Relaxed crystal structures

Zr3Se4 (Cmmm), relaxed in r2SCAN:
{"group": "Cmmm", "cell": {"a": 7.724, "b": 10.644, "c": 3.819}, "sites": [["Zr", "2b", 0.5, 0, 0], ["Zr", "4f", 0.25, 0.25, 0.5], ["Se", "4h", 0.2441, 0, 0.5], ["Se", "4i", 0, 0.2371, 0]]}

CaZrSe2 (R-3m), relaxed in r2SCAN:
{"group": "R-3m", "cell": {"a": 3.937, "c": 20.191}, "sites": [["Ca", "3a", 0, 0, 0], ["Zr", "3b", 0, 0, 0.5], ["Se", "6c", 0, 0, 0.2456]]}

CaZr2Se4 (P2/m), relaxed in r2SCAN:
{"group": "P2/m", "cell": {"a": 6.538, "b": 3.845, "c": 7.261, "beta": 107.38}, "sites": [["Zr", "1a", 0, 0, 0], ["Zr", "1e", 0.5, 0.5, 0], ["Ca", "1f", 0, 0.5, 0.5], ["Se", "2m", 0.2619, 0, 0.763], ["Se", "2n", 0.7537, 0.5, 0.7684]]}

Zr2Se3 (C2/c), relaxed in r2SCAN:
{"group": "C2/c", "cell": {"a": 6.595, "b": 11.39, "c": 6.534, "beta": 109.55}, "sites": [["Zr", "4e", 0, 0.2481, 0.25], ["Zr", "4e", 0, 0.9187, 0.25], ["Se", "4c", 0.25, 0.25, 0], ["Se", "8f", 0.2366, 0.4207, 0.5035]]}

HfZrSe3 (C2/m), relaxed in r2SCAN:
{"group": "C2/m", "cell": {"a": 6.519, "b": 11.271, "c": 6.62, "beta": 109.53}, "sites": [["Zr", "2a", 0, 0, 0], ["Zr", "2d", 0, 0.5, 0.5], ["Hf", "4g", 0, 0.3291, 0], ["Se", "4i", 0.245, 0, 0.7479], ["Se", "8j", 0.2472, 0.3273, 0.7393]]}

Zr3Se4 (Cmmm), relaxed in PBEsol:
{"group": "Cmmm", "cell": {"a": 7.708, "b": 10.504, "c": 3.715}, "sites": [["Zr", "2b", 0.5, 0, 0], ["Zr", "4f", 0.25, 0.25, 0.5], ["Se", "4h", 0.2395, 0, 0.5], ["Se", "4i", 0, 0.2337, 0]]}

ScZr2Se4 (Cmmm), relaxed in r2SCAN:
{"group": "Cmmm", "cell": {"a": 7.738, "b": 10.658, "c": 3.829}, "sites": [["Sc", "2b", 0.5, 0, 0], ["Zr", "4f", 0.25, 0.25, 0.5], ["Se", "4h", 0.2499, 0, 0.5], ["Se", "4i", 0, 0.2403, 0]]}
